Relaxed structures from a DFT study of the reaction NH2* → NH* + H* (decomposition of an adsorbed fragment; the group's H moves to a surface N atom that is three or more bonds from its site, and its N atom bonds to a surface Al atom that is two bonds from its site) at two bonded surface atoms (Al-NH2 and N-H) on otherwise clean AlN(11-20)

They can include metastable forms, forms that only their symmetry keeps from distorting, and reference structures, such as a clean host or a free molecule. Many lattices were held, and may come from another functional. Learned potentials proposed many of the starting structures, and made any amorphous part.

A slab (40 Al, 19 H and 41 N atoms), relaxed in r2SCAN+rVV10 with the first 32 atoms held:
100
Lattice="10.7519 0 0 0 9.9456 0 0 0 22.5" pbc="T T F"
H 3.729 1.994 6
H 9.105 1.994 6
H 1.647 4.48 6
H 7.022 4.48 6
H 3.729 6.966 6
H 9.105 6.966 6
H 1.647 9.453 6
H 7.022 9.453 6
H 1.376 2.213 6.469
H 6.752 2.213 6.469
H 4 4.699 6.469
H 9.376 4.699 6.469
H 1.376 7.186 6.469
H 6.752 7.186 6.469
H 4 9.672 6.469
H 9.376 9.672 6.469
Al 0.896 0 7.3
Al 6.272 0 7.3
N 0.896 1.898 7.3
N 6.272 1.898 7.3
Al 4.48 2.486 7.3
Al 9.856 2.486 7.3
N 4.48 4.385 7.3
N 9.856 4.385 7.3
Al 0.896 4.973 7.3
Al 6.272 4.973 7.3
N 0.896 6.871 7.3
N 6.272 6.871 7.3
Al 4.48 7.459 7.3
Al 9.856 7.459 7.3
N 4.48 9.357 7.3
N 9.856 9.357 7.3
Al 3.559 0.024 8.841
Al 8.934 0.023 8.843
Al 1.815 2.512 8.843
Al 7.192 2.515 8.846
Al 3.565 4.996 8.847
Al 8.929 4.996 8.846
Al 1.814 7.483 8.845
Al 7.191 7.48 8.845
N 3.597 1.913 8.86
N 8.974 1.911 8.862
N 1.781 4.4 8.864
N 7.145 4.401 8.874
N 3.597 6.883 8.864
N 8.973 6.884 8.861
N 1.778 9.372 8.861
N 7.154 9.369 8.859
Al 0.88 0.021 10.388
Al 6.267 0.017 10.392
N 0.91 1.922 10.39
N 6.291 1.916 10.394
Al 4.501 2.501 10.38
Al 9.864 2.506 10.394
N 4.472 4.399 10.408
N 9.836 4.403 10.392
Al 0.876 4.993 10.388
Al 6.272 4.993 10.439
N 0.907 6.891 10.392
N 6.284 6.889 10.385
Al 4.498 7.481 10.387
Al 9.86 7.475 10.395
N 4.467 9.38 10.387
N 9.841 9.375 10.389
N 3.585 1.912 11.943
Al 3.57 5.008 11.946
N 7.171 9.345 11.945
N 1.788 9.369 11.949
Al 3.566 0.012 11.977
Al 8.944 0.001 11.99
N 8.968 1.897 11.961
Al 1.802 2.5 11.986
Al 7.193 2.507 11.998
N 1.803 4.398 11.954
N 7.137 4.391 12
Al 8.923 4.966 11.999
N 3.579 6.884 11.955
N 8.959 6.867 11.96
Al 7.167 7.441 11.997
Al 1.8 7.477 11.987
Al 0.738 0.109 13.312
Al 6.124 0.076 13.306
Al 4.654 2.521 13.297
Al 10.021 2.594 13.319
Al 0.726 5.096 13.288
Al 4.652 7.596 13.289
Al 10.007 7.564 13.318
N 6.281 1.843 13.468
N 0.91 1.877 13.483
N 4.474 4.343 13.481
N 9.872 4.358 13.462
N 0.902 6.858 13.482
N 6.246 6.857 13.467
N 9.857 9.334 13.479
N 4.463 9.36 13.472
Al 6.33 5.039 13.64
H 4.075 4.627 14.377
N 6.838 4.433 15.259
H 7.033 3.45 15.396
H 7.468 4.972 15.836

A slab (40 Al, 19 H and 41 N atoms), relaxed in r2SCAN+rVV10 with the first 32 atoms held:
100
Lattice="10.7519 0 0 0 9.9456 0 0 0 22.5" pbc="T T F"
H 3.729 1.994 6
H 9.105 1.994 6
H 1.647 4.48 6
H 7.022 4.48 6
H 3.729 6.966 6
H 9.105 6.966 6
H 1.647 9.453 6
H 7.022 9.453 6
H 1.376 2.213 6.469
H 6.752 2.213 6.469
H 4 4.699 6.469
H 9.376 4.699 6.469
H 1.376 7.186 6.469
H 6.752 7.186 6.469
H 4 9.672 6.469
H 9.376 9.672 6.469
Al 0.896 0 7.3
Al 6.272 0 7.3
N 0.896 1.898 7.3
N 6.272 1.898 7.3
Al 4.48 2.486 7.3
Al 9.856 2.486 7.3
N 4.48 4.385 7.3
N 9.856 4.385 7.3
Al 0.896 4.973 7.3
Al 6.272 4.973 7.3
N 0.896 6.871 7.3
N 6.272 6.871 7.3
Al 4.48 7.459 7.3
Al 9.856 7.459 7.3
N 4.48 9.357 7.3
N 9.856 9.357 7.3
Al 8.94 0.02 8.842
Al 7.194 2.511 8.842
Al 3.558 4.995 8.825
Al 8.919 4.991 8.844
Al 1.813 7.488 8.841
Al 7.189 7.472 8.845
Al 3.563 0.036 8.85
N 3.613 1.92 8.891
N 8.982 1.908 8.866
Al 1.828 2.512 8.853
N 1.772 4.401 8.859
N 7.139 4.396 8.879
N 3.594 6.886 8.852
N 8.969 6.879 8.859
N 1.783 9.376 8.862
N 7.159 9.362 8.85
Al 0.9 0.03 10.396
Al 6.268 0.001 10.374
N 0.952 1.924 10.419
N 6.3 1.899 10.392
Al 9.899 2.498 10.39
N 4.455 4.392 10.366
N 9.811 4.393 10.393
Al 0.845 4.992 10.373
Al 6.243 4.979 10.44
N 0.897 6.895 10.383
N 6.27 6.874 10.384
Al 4.487 7.506 10.369
Al 9.858 7.472 10.389
N 4.467 9.403 10.403
N 9.856 9.374 10.385
Al 4.5 2.496 10.464
Al 3.482 5.045 11.824
Al 7.227 2.487 11.918
N 1.743 4.393 11.922
N 3.549 6.912 11.887
N 7.193 9.29 11.897
Al 3.593 0.054 12.044
N 8.992 1.888 11.951
Al 1.887 2.5 12.047
N 7.099 4.363 12.031
Al 8.898 4.951 12.006
N 8.961 6.847 11.955
Al 7.171 7.394 11.985
Al 1.79 7.504 11.974
N 1.802 9.397 11.966
Al 8.953 9.932 11.974
N 3.716 1.962 12.13
Al 0.734 0.119 13.322
Al 10.051 2.601 13.298
N 4.32 4.546 13.327
Al 0.705 5.1 13.275
Al 4.627 7.497 13.269
Al 10.002 7.562 13.312
Al 6.138 9.824 13.279
N 6.391 1.669 13.413
N 0.921 1.882 13.507
N 9.841 4.358 13.483
N 6.278 6.848 13.505
N 0.896 6.861 13.468
N 4.47 9.263 13.489
N 9.85 9.333 13.476
Al 4.86 2.778 13.667
Al 6.184 5.021 13.676
H 6.889 2.036 14.225
H 3.916 4.81 14.225
N 5.906 3.75 14.98
H 6.538 3.392 15.69

A slab (40 Al, 19 H and 41 N atoms), relaxed in r2SCAN+rVV10 with the first 32 atoms held:
100
Lattice="10.7519 0 0 0 9.9456 0 0 0 22.5" pbc="T T F"
H 3.729 1.994 6
H 9.105 1.994 6
H 1.647 4.48 6
H 7.022 4.48 6
H 3.729 6.966 6
H 9.105 6.966 6
H 1.647 9.453 6
H 7.022 9.453 6
H 1.376 2.213 6.469
H 6.752 2.213 6.469
H 4 4.699 6.469
H 9.376 4.699 6.469
H 1.376 7.186 6.469
H 6.752 7.186 6.469
H 4 9.672 6.469
H 9.376 9.672 6.469
Al 0.896 0 7.3
Al 6.272 0 7.3
N 0.896 1.898 7.3
N 6.272 1.898 7.3
Al 4.48 2.486 7.3
Al 9.856 2.486 7.3
N 4.48 4.385 7.3
N 9.856 4.385 7.3
Al 0.896 4.973 7.3
Al 6.272 4.973 7.3
N 0.896 6.871 7.3
N 6.272 6.871 7.3
Al 4.48 7.459 7.3
Al 9.856 7.459 7.3
N 4.48 9.357 7.3
N 9.856 9.357 7.3
Al 3.559 0.034 8.85
Al 8.935 0.03 8.843
N 3.608 1.914 8.845
Al 7.183 2.516 8.849
Al 3.564 4.981 8.847
Al 8.933 4.996 8.842
Al 1.819 7.482 8.842
Al 7.191 7.483 8.836
N 8.963 1.915 8.855
Al 1.823 2.499 8.854
N 1.779 4.393 8.864
N 7.149 4.408 8.877
N 3.598 6.873 8.859
N 8.972 6.886 8.866
N 1.776 9.368 8.866
N 7.153 9.367 8.86
Al 0.884 0.028 10.398
Al 6.245 0.036 10.37
N 0.884 1.921 10.386
N 6.29 1.927 10.405
Al 4.47 2.48 10.436
Al 9.861 2.506 10.381
N 4.481 4.392 10.391
N 9.835 4.409 10.391
Al 0.888 4.975 10.394
Al 6.257 4.981 10.425
N 0.916 6.879 10.393
N 6.282 6.887 10.405
Al 4.484 7.474 10.376
Al 9.882 7.483 10.383
N 4.464 9.359 10.396
N 9.834 9.378 10.398
N 3.543 1.901 11.871
N 8.947 1.925 11.939
Al 7.224 7.52 11.891
N 7.149 9.379 11.938
Al 8.934 0.035 11.993
Al 3.534 0.095 11.988
Al 1.838 2.471 12.004
Al 7.161 2.518 12.002
N 1.789 4.383 11.97
N 7.132 4.44 12.019
Al 3.59 4.876 11.963
Al 8.938 4.972 11.979
N 3.605 6.808 11.952
N 8.965 6.878 11.961
Al 1.819 7.447 11.985
N 1.776 9.336 11.966
Al 6.037 0.149 13.238
Al 4.573 7.62 13.241
Al 0.725 0.116 13.31
Al 9.992 2.603 13.304
Al 0.718 5.072 13.299
Al 10.052 7.577 13.293
N 0.865 1.88 13.482
N 4.533 4.448 13.533
N 9.832 4.376 13.482
N 0.919 6.835 13.488
N 6.297 6.976 13.498
N 4.44 9.347 13.484
N 9.839 9.332 13.48
N 6.436 1.814 13.552
Al 6.383 5.133 13.611
H 4.077 4.913 14.326
H 6.725 7.399 14.323
Al 5.495 3.038 14.376
N 6.491 4.286 15.22
H 7.342 4.05 15.714

A slab (40 Al, 19 H and 41 N atoms), relaxed in r2SCAN+rVV10 with the first 32 atoms held:
100
Lattice="10.7519 0 0 0 9.9456 0 0 0 22.5" pbc="T T F"
H 3.729 1.994 6
H 9.105 1.994 6
H 1.647 4.48 6
H 7.022 4.48 6
H 3.729 6.966 6
H 9.105 6.966 6
H 1.647 9.453 6
H 7.022 9.453 6
H 1.376 2.213 6.469
H 6.752 2.213 6.469
H 4 4.699 6.469
H 9.376 4.699 6.469
H 1.376 7.186 6.469
H 6.752 7.186 6.469
H 4 9.672 6.469
H 9.376 9.672 6.469
Al 0.896 0 7.3
Al 6.272 0 7.3
N 0.896 1.898 7.3
N 6.272 1.898 7.3
Al 4.48 2.486 7.3
Al 9.856 2.486 7.3
N 4.48 4.385 7.3
N 9.856 4.385 7.3
Al 0.896 4.973 7.3
Al 6.272 4.973 7.3
N 0.896 6.871 7.3
N 6.272 6.871 7.3
Al 4.48 7.459 7.3
Al 9.856 7.459 7.3
N 4.48 9.357 7.3
N 9.856 9.357 7.3
Al 8.929 0.027 8.836
N 3.606 1.915 8.842
N 8.96 1.917 8.849
Al 7.176 2.515 8.85
Al 8.926 4.998 8.837
Al 1.821 7.485 8.845
Al 7.184 7.483 8.843
Al 3.563 0.031 8.852
Al 1.826 2.497 8.852
N 1.777 4.394 8.868
N 7.148 4.406 8.885
Al 3.566 4.986 8.851
N 3.595 6.874 8.864
N 8.973 6.883 8.865
N 1.776 9.37 8.864
N 7.153 9.37 8.855
Al 0.888 0.026 10.393
Al 6.24 0.028 10.373
N 0.881 1.922 10.386
N 6.28 1.925 10.397
Al 4.466 2.484 10.433
Al 9.864 2.502 10.361
N 4.47 4.397 10.403
N 9.841 4.408 10.412
Al 0.894 4.992 10.388
Al 6.247 4.991 10.438
N 0.912 6.886 10.403
N 6.284 6.886 10.388
Al 4.482 7.465 10.398
Al 9.875 7.487 10.381
N 4.46 9.355 10.392
N 9.838 9.378 10.385
N 3.535 1.905 11.859
N 8.938 1.929 11.905
Al 8.874 4.996 11.91
N 7.159 9.382 11.91
Al 8.919 0.031 11.957
Al 3.558 0.098 11.992
Al 1.844 2.469 11.992
Al 7.136 2.497 11.996
N 1.77 4.381 11.98
N 7.118 4.422 12.042
Al 3.603 4.89 11.99
N 3.581 6.814 11.982
N 8.96 6.875 11.962
Al 1.819 7.462 12
Al 7.171 7.508 11.954
N 1.778 9.346 11.964
Al 0.751 0.127 13.302
Al 6.078 0.061 13.292
Al 9.965 2.478 13.287
Al 0.756 5.099 13.291
Al 4.637 7.617 13.268
Al 10.003 7.638 13.283
N 0.872 1.901 13.49
N 9.825 4.327 13.505
N 0.852 6.849 13.504
N 6.304 7.028 13.485
N 4.424 9.358 13.473
N 9.844 9.396 13.463
N 6.477 1.755 13.558
N 4.541 4.415 13.56
Al 6.344 5.258 13.647
Al 5.589 3.04 14.349
H 9.285 4.631 14.317
H 4.081 4.854 14.364
N 6.573 4.291 15.186
H 7.352 4.129 15.806
